Relaxed surfaces of ZrPdSb (F-43m)

Miller indices refer to the conventional cell with roughly a = 6.4 Å. A slab's termination, or an adsorbate's site, needn't be the most stable one. Unless it was free, the lattice is the bulk crystal's, which may come from another functional.

A (110) slab with Sb2 beyond the crystal's formula (Pd6Sb8Zr6), relaxed in r2SCAN:
20
Lattice="4.5138 0 0 0 6.3834 0 0 0 30.7982" pbc="T T F"
Sb 0 2.954 7.835
Zr 2.257 3.088 9.564
Sb 2.257 0.05 9.712
Pd 0 4.835 9.895
Zr 0 0.055 11.977
Sb 0 3.22 11.995
Pd 2.257 1.636 12.058
Pd 0 4.821 14.24
Sb 2.257 0.036 14.266
Zr 2.257 3.231 14.295
Zr 0 0.04 16.503
Sb 0 3.228 16.532
Pd 2.257 1.629 16.559
Pd 0 4.828 18.74
Sb 2.257 0.029 18.804
Zr 2.257 3.247 18.821
Pd 2.257 1.644 20.903
Sb 0 3.242 21.086
Zr 0 6.279 21.234
Sb 2.257 6.146 22.963

A (110) slab with Sb2 beyond the crystal's formula (Pd10Sb12Zr10), relaxed in r2SCAN:
32
Lattice="7.8181 0 0 2.606 7.3709 0 0 0 28.5413" pbc="T T F"
Sb 7.721 5.46 7.86
Sb 6.554 1.905 9.686
Zr 8.989 3.761 9.722
Sb 3.981 5.544 9.686
Zr 6.542 7.221 9.722
Pd 3.837 2.713 9.832
Pd 9.253 6.543 9.962
Sb 2.576 1.822 11.947
Zr 5.166 3.653 11.926
Zr 0.075 0.053 12.03
Sb 7.83 5.537 12.015
Pd 7.783 2.807 12.076
Pd 5.241 6.402 12.076
Zr 3.919 0.031 14.271
Sb 6.499 1.848 14.271
Pd 3.915 2.768 14.271
Zr 1.335 3.684 14.271
Sb 3.909 5.511 14.271
Pd 9.127 6.454 14.271
Zr 0.075 0.053 16.511
Pd 7.783 2.807 16.466
Sb 7.83 5.537 16.526
Pd 5.241 6.402 16.466
Sb 2.576 1.822 16.594
Zr 5.166 3.653 16.615
Pd 9.253 6.543 18.579
Pd 3.837 2.713 18.709
Zr 8.989 3.761 18.819
Zr 6.542 7.221 18.819
Sb 6.554 1.905 18.856
Sb 3.981 5.544 18.856
Sb 7.721 5.46 20.682

A (110) slab with Sb2 beyond the crystal's formula (Pd10Sb12Zr10), relaxed in r2SCAN:
32
Lattice="7.8181 0 0 2.606 7.3709 0 0 0 26.2844" pbc="T T F"
Sb 2.394 1.827 7.506
Sb 8.095 5.726 7.549
Pd 5.4 6.526 7.728
Zr 0.075 0.12 7.986
Zr 8.955 3.574 9.484
Sb 6.459 1.971 9.686
Sb 3.938 5.41 9.693
Pd 3.784 2.705 9.79
Zr 6.596 7.363 9.764
Pd 9.17 6.395 10.005
Zr 5.174 3.635 11.943
Sb 2.561 1.816 12.01
Pd 7.795 2.758 12.03
Pd 5.195 6.401 11.962
Zr 0.017 0.017 12.088
Sb 7.787 5.476 12.073
Zr 3.926 0.017 14.196
Sb 3.878 5.476 14.212
Sb 6.47 1.816 14.275
Pd 3.886 2.758 14.255
Zr 9.083 3.635 14.341
Pd 9.104 6.401 14.323
Pd 5.261 6.395 16.28
Pd 7.693 2.705 16.495
Zr 2.687 7.363 16.521
Sb 2.55 1.971 16.598
Sb 7.847 5.41 16.592
Zr 5.046 3.574 16.801
Zr 3.984 0.12 18.298
Pd 9.309 6.526 18.556
Sb 4.186 5.726 18.735
Sb 6.303 1.827 18.778

A (110) slab with Pd4Sb2 beyond the crystal's formula (Pd8Sb6Zr4), relaxed in r2SCAN:
18
Lattice="4.5138 0 0 0 6.3834 0 0 0 26.2844" pbc="T T F"
Sb 0 3.146 7.431
Pd 2.257 1.74 7.519
Pd 0 0.852 8.909
Zr 2.257 3.005 9.665
Sb 2.257 6.205 9.737
Pd 0 4.568 9.844
Sb 0 3.062 12.023
Zr 0 6.281 11.973
Pd 2.257 1.463 12.051
Pd 0 4.655 14.233
Zr 2.257 3.089 14.311
Sb 2.257 6.253 14.262
Pd 2.257 1.377 16.44
Sb 0 3.013 16.547
Zr 0 6.197 16.62
Pd 2.257 4.044 17.375
Pd 0 4.932 18.765
Sb 2.257 6.338 18.854
